Relaxed structures: AgCu2I4

In AgCu2I4, one I atom in 20 was replaced by Br or Te. All runs used one cell of 35 atoms, in which the atoms and the lattice relaxed.

AgCu2I4 (I-4), relaxed in HSE06 (our DFT code):
{"group": "I-4", "cell": {"a": 6.223, "c": 11.984}, "sites": [["Ag", "2a", 0, 0, 0], ["Cu", "2b", 0, 0, 0.5], ["Cu", "2c", 0, 0.5, 0.25], ["I", "8g", 0.2323, 0.2379, 0.3687]]}

AgCu2I4 (I-4), relaxed in HISS (our DFT code):
{"group": "I-4", "cell": {"a": 6.169, "c": 11.925}, "sites": [["Ag", "2a", 0, 0, 0], ["Cu", "2b", 0, 0, 0.5], ["Cu", "2c", 0, 0.5, 0.25], ["I", "8g", 0.235, 0.7648, 0.6326]]}

AgCu2I4 (I-4), relaxed in LDA (CP2K):
{"group": "I-4", "cell": {"a": 5.997, "c": 11.726}, "sites": [["Ag", "2a", 0, 0, 0], ["Cu", "2b", 0, 0, 0.5], ["Cu", "2c", 0, 0.5, 0.25], ["I", "8g", 0.2294, 0.758, 0.6348]]}

Br substituting for I in AgCu2I4 (I-4), 1 in 20, relaxed in r2SCAN (our DFT code):
35
Lattice="-3.0984 -9.2455 5.911 9.2648 -3.0588 5.931 3.1094 9.2623 5.9426" pbc="T T T"
Cu 3.108 0.014 2.974
I 1.451 -4.727 4.344
I 1.454 1.465 4.336
I 4.732 -1.431 4.374
Cu 0.001 -6.156 5.929
Ag 3.077 -3.081 5.924
Ag 3.111 3.067 5.934
Ag 9.208 -3.023 5.992
Cu 6.211 -0.047 5.984
Br 7.501 -1.51 7.445
I 1.455 -7.598 7.496
I -1.429 -4.678 7.487
I 4.735 -4.707 7.495
I 1.443 -1.426 7.489
I 4.768 1.446 7.514
I 4.762 7.661 7.514
Cu 6.181 -3.028 8.832
Cu 0.001 -3.049 8.897
Cu 6.202 3.104 8.888
I 7.816 -4.453 10.247
I 4.551 -7.828 10.332
I 1.635 -4.488 10.293
I 4.562 -1.61 10.266
I 1.63 1.655 10.336
I 7.841 1.655 10.27
I 10.731 4.572 10.32
Ag 6.196 -6.109 11.823
Cu 3.098 -3.035 11.843
Cu 9.269 -3.035 11.842
Ag 6.193 0.029 11.848
Cu 9.274 3.097 11.858
I 4.536 -4.498 13.411
I 7.837 -1.598 13.432
I 10.717 1.651 13.435
Cu 9.281 0.024 14.837

Br substituting for I in AgCu2I4 (I-4), 1 in 20, relaxed in PBEsol (our DFT code):
35
Lattice="-3.0235 -9.0265 5.8317 9.0435 -2.9845 5.8557 3.0379 9.0436 5.866" pbc="T T T"
Cu 3.033 0.015 2.936
I 1.395 -4.575 4.268
I 4.641 -1.432 4.295
I 1.403 1.465 4.269
Cu 0.003 -6.008 5.848
Ag 3.009 -3.007 5.848
Ag 8.993 -2.955 5.901
Cu 6.064 -0.048 5.904
Ag 3.038 2.998 5.861
I 1.453 -7.394 7.415
I -1.427 -4.588 7.407
I 4.584 -4.62 7.422
Br 7.356 -1.464 7.359
I 1.45 -1.37 7.412
I 4.623 1.393 7.434
I 4.614 7.462 7.436
Cu 6.033 -2.959 8.72
Cu 0.005 -2.977 8.779
Cu 6.055 3.034 8.774
I 1.62 -4.416 10.141
I 7.651 -4.382 10.101
I 4.433 -1.535 10.115
I 7.675 1.587 10.124
I 4.418 -7.604 10.176
I 1.618 1.586 10.178
I 10.453 4.498 10.165
Ag 6.047 -5.966 11.671
Cu 3.025 -2.96 11.69
Cu 9.05 -2.965 11.692
Ag 6.048 0.029 11.697
Cu 9.053 3.028 11.707
I 4.465 -4.367 13.254
I 7.619 -1.579 13.278
I 10.502 1.641 13.281
Cu 9.063 0.029 14.643

Br substituting for I in AgCu2I4 (I-4), 1 in 20, relaxed in HSE06 (our DFT code):
35
Lattice="-3.1133 -9.3082 5.9524 9.3262 -3.0787 5.9827 3.1341 9.3249 5.9892" pbc="T T T"
Cu 3.126 0.011 2.998
I 1.475 -4.755 4.391
I 4.754 -1.437 4.415
I 1.485 1.471 4.392
Cu 0.003 -6.2 5.971
Ag 3.107 -3.098 5.969
Ag 9.276 -3.049 6.027
Cu 6.26 -0.05 6.031
Ag 3.137 3.092 5.988
I 1.463 -7.665 7.538
I -1.431 -4.702 7.535
I 4.768 -4.724 7.547
Br 7.558 -1.543 7.482
I 1.461 -1.448 7.541
I 4.807 1.469 7.562
I 4.79 7.725 7.57
Cu 6.23 -3.046 8.901
Cu 0.009 -3.073 8.961
Cu 6.244 3.127 8.961
I 4.594 -7.873 10.414
I 1.64 -4.515 10.384
I 7.853 -4.483 10.353
I 4.611 -1.623 10.362
I 1.644 1.671 10.412
I 7.885 1.674 10.366
I 10.816 4.601 10.405
Ag 6.238 -6.16 11.924
Cu 3.122 -3.051 11.939
Cu 9.335 -3.061 11.943
Ag 6.246 0.025 11.94
Cu 9.338 3.126 11.953
I 4.569 -4.539 13.506
I 7.898 -1.595 13.532
I 10.79 1.658 13.531
Cu 9.349 0.028 14.955

Br substituting for I in AgCu2I4 (I-4), 1 in 20, relaxed in HISS (our DFT code):
35
Lattice="-3.0849 -9.2273 5.9227 9.2472 -3.0519 5.9559 3.1088 9.2433 5.9601" pbc="T T T"
Cu 3.101 0.01 2.983
I 1.446 -4.693 4.353
I 4.732 -1.444 4.375
I 1.457 1.474 4.356
Cu 0.007 -6.147 5.939
Ag 3.083 -3.071 5.941
Ag 9.193 -3.015 6.004
Cu 6.208 -0.052 6.002
Ag 3.109 3.064 5.961
I 1.47 -7.58 7.515
I -1.43 -4.676 7.511
I 4.707 -4.704 7.528
Br 7.505 -1.515 7.462
I 1.474 -1.416 7.523
I 4.75 1.44 7.54
I 4.732 7.64 7.547
Cu 0.014 -3.046 8.917
Cu 6.176 -3.022 8.859
Cu 6.193 3.1 8.918
I 4.538 -7.788 10.349
I 1.646 -4.495 10.32
I 7.806 -4.461 10.29
I 4.555 -1.592 10.3
I 1.652 1.637 10.344
I 7.837 1.642 10.3
I 10.708 4.579 10.341
Ag 6.187 -6.108 11.866
Cu 3.098 -3.025 11.882
Cu 9.259 -3.037 11.889
Ag 6.197 0.024 11.883
Cu 9.258 3.099 11.894
I 4.552 -4.483 13.455
I 7.817 -1.6 13.483
I 10.716 1.664 13.483
Cu 9.274 0.027 14.885

Br substituting for I in AgCu2I4 (I-4), 1 in 20, relaxed in LDA (CP2K):
35
Lattice="-3.0026 -8.9634 5.8295 8.9772 -2.9655 5.8485 3.0133 8.9782 5.8584" pbc="T T T"
Cu 3.013 0.015 2.932
I 1.366 1.476 4.242
I 1.366 -4.523 4.252
I 4.626 -1.444 4.282
Cu 0.002 -5.968 5.846
Ag 2.985 -2.988 5.843
Ag 3.01 2.971 5.846
Ag 8.906 -2.916 5.915
Cu 6.028 -0.056 5.906
I 1.468 -7.325 7.424
I -1.444 -4.576 7.414
I 4.533 -4.606 7.425
Br 7.327 -1.425 7.381
I 1.458 -1.344 7.418
I 4.563 1.363 7.436
I 4.554 7.395 7.435
Cu 5.996 -2.934 8.704
Cu 0.001 -2.958 8.771
Cu 6.008 3.009 8.764
I 1.623 -4.411 10.118
I 7.612 -4.378 10.074
I 4.383 -1.507 10.09
I 7.636 1.544 10.091
I 10.361 4.486 10.146
I 4.368 -7.535 10.156
I 1.616 1.545 10.162
Ag 6.001 -5.924 11.66
Cu 2.999 -2.94 11.678
Cu 8.983 -2.946 11.677
Ag 6.002 0.027 11.683
Cu 8.984 2.997 11.69
I 4.451 -4.32 13.256
I 7.537 -1.591 13.276
I 10.445 1.639 13.278
Cu 8.995 0.022 14.629

Te substituting for I in AgCu2I4 (I-4), 1 in 20, relaxed in r2SCAN (our DFT code):
35
Lattice="-3.0951 -9.2762 5.9549 9.2336 -3.1015 5.9135 3.0627 9.2612 5.9147" pbc="T T T"
Cu 3.086 0.021 2.963
I 1.389 1.444 4.311
I 1.435 -4.762 4.362
I 4.708 -1.42 4.385
Cu -0.019 -6.188 5.947
Ag 3.059 -3.105 5.913
Cu -0.013 -0.004 5.929
Ag 3.043 3.084 5.884
Ag 9.151 -3.042 6.003
Cu 6.205 -0.027 5.968
I 1.445 -7.624 7.522
I -1.474 -4.734 7.512
I 4.755 -4.716 7.473
I 1.417 -1.466 7.497
Te 7.54 -1.482 7.478
I 4.691 1.449 7.471
I 4.736 7.645 7.459
Cu -0.01 -3.109 8.894
Cu 6.197 -3.06 8.854
Cu 6.131 3.067 8.878
I 7.772 1.592 10.232
I 4.504 -7.843 10.293
I 1.621 -4.558 10.289
I 7.769 -4.561 10.282
I 4.518 -1.681 10.279
I 1.567 1.618 10.329
I 10.709 4.491 10.304
Cu 9.207 3.039 11.818
Ag 6.116 -6.173 11.87
Cu 3.07 -3.126 11.866
Ag 6.133 -0.012 11.865
I 7.769 -1.669 13.425
I 10.647 1.587 13.411
I 4.496 -4.546 13.474
Cu 9.208 -0.03 14.819

Te substituting for I in AgCu2I4 (I-4), 1 in 20, relaxed in PBEsol (our DFT code):
35
Lattice="-3.0207 -9.0472 5.8809 9.0035 -3.0278 5.8313 2.984 9.0257 5.8281" pbc="T T T"
Cu 3.013 0.016 2.927
I 1.326 1.443 4.227
I 1.373 -4.61 4.287
I 4.618 -1.423 4.313
Ag 2.983 -3.028 5.837
Cu -0.016 -0.003 5.843
Ag 2.973 2.995 5.802
Cu -0.022 -6.037 5.871
Ag 8.932 -2.968 5.915
Cu 6.06 -0.018 5.887
I 1.441 -7.417 7.442
I -1.489 -4.655 7.434
I 4.602 -4.623 7.391
I 1.402 -1.417 7.412
Te 7.432 -1.386 7.437
I 4.534 1.377 7.392
I 4.577 7.425 7.375
Cu 6.048 -2.987 8.737
Cu -0.028 -3.037 8.778
Cu 5.975 2.984 8.755
I 4.368 -7.615 10.135
I 1.592 -4.487 10.127
I 7.601 -4.492 10.117
I 4.375 -1.612 10.115
I 7.597 1.501 10.064
I 10.405 4.415 10.135
I 1.548 1.533 10.162
Ag 5.967 -6.021 11.709
Cu 2.985 -3.053 11.702
Ag 5.972 -0.018 11.695
Cu 8.976 2.95 11.652
I 10.412 1.553 13.237
I 4.409 -4.418 13.308
I 7.53 -1.66 13.254
Cu 8.97 -0.041 14.612

Te substituting for I in AgCu2I4 (I-4), 1 in 20, relaxed in HSE06 (our DFT code):
35
Lattice="-3.1423 -9.3666 6.0091 9.2743 -3.12 5.9335 3.0748 9.3559 5.9576" pbc="T T T"
Cu 3.106 0.053 2.975
I 1.365 1.462 4.321
I 1.441 -4.814 4.409
I 4.734 -1.428 4.427
Ag 3.024 -3.11 5.938
Ag 3.02 3.134 5.898
Cu -0.032 -6.237 6.011
Ag 9.213 -3.122 6.004
Cu -0.023 0.016 5.994
Cu 6.218 0.017 5.972
Te 7.415 -1.647 7.37
I 4.818 -4.69 7.465
I 4.696 1.5 7.49
I 4.781 7.731 7.524
I 1.443 -7.694 7.582
I -1.499 -4.749 7.567
I 1.428 -1.463 7.562
Cu -0.001 -3.134 8.944
Cu 6.144 3.113 8.924
Cu 6.201 -3.111 8.973
I 7.771 1.616 10.304
I 4.492 -7.889 10.358
I 1.598 -4.596 10.385
I 7.781 -4.602 10.385
I 4.532 -1.688 10.38
I 10.786 4.517 10.359
I 1.512 1.657 10.462
Cu 9.246 3.061 11.875
Ag 6.093 -6.214 11.96
Cu 3.064 -3.159 11.963
Ag 6.144 0.007 11.96
I 7.789 -1.656 13.514
I 10.687 1.605 13.498
I 4.494 -4.586 13.586
Cu 9.224 -0.002 14.92

Te substituting for I in AgCu2I4 (I-4), 1 in 20, relaxed in LDA (CP2K):
35
Lattice="-3.0013 -8.9906 5.8739 8.9506 -3.0087 5.8273 2.9661 8.9723 5.8267" pbc="T T T"
Cu 2.993 0.014 2.923
I 1.308 1.455 4.217
I 1.347 -4.557 4.269
I 4.607 -1.434 4.297
Ag 2.966 -3.008 5.833
Ag 2.959 2.979 5.804
Cu -0.022 -5.999 5.863
Ag 8.889 -2.951 5.905
Cu 6.024 -0.015 5.884
I 1.452 -7.355 7.445
I -1.498 -4.64 7.436
I 4.551 -4.609 7.403
I 1.415 -1.392 7.419
Te 7.406 -1.369 7.434
I 4.486 1.351 7.402
I 4.525 7.362 7.386
Cu 6.011 -2.963 8.732
Cu 5.937 2.97 8.748
Cu -0.026 -3.017 8.773
I 4.33 -7.546 10.115
I 1.601 -4.479 10.107
I 7.573 -4.482 10.096
I 4.331 -1.577 10.097
I 1.561 1.502 10.137
I 7.564 1.481 10.053
I 10.327 4.412 10.116
Ag 5.934 -5.981 11.699
Cu 2.968 -3.031 11.694
Cu 8.934 -3.01 11.667
Ag 5.937 -0.017 11.687
Cu 8.926 2.939 11.651
I 10.371 1.564 13.241
I 4.405 -4.373 13.309
I 7.466 -1.664 13.258
Cu 8.918 -0.04 14.601
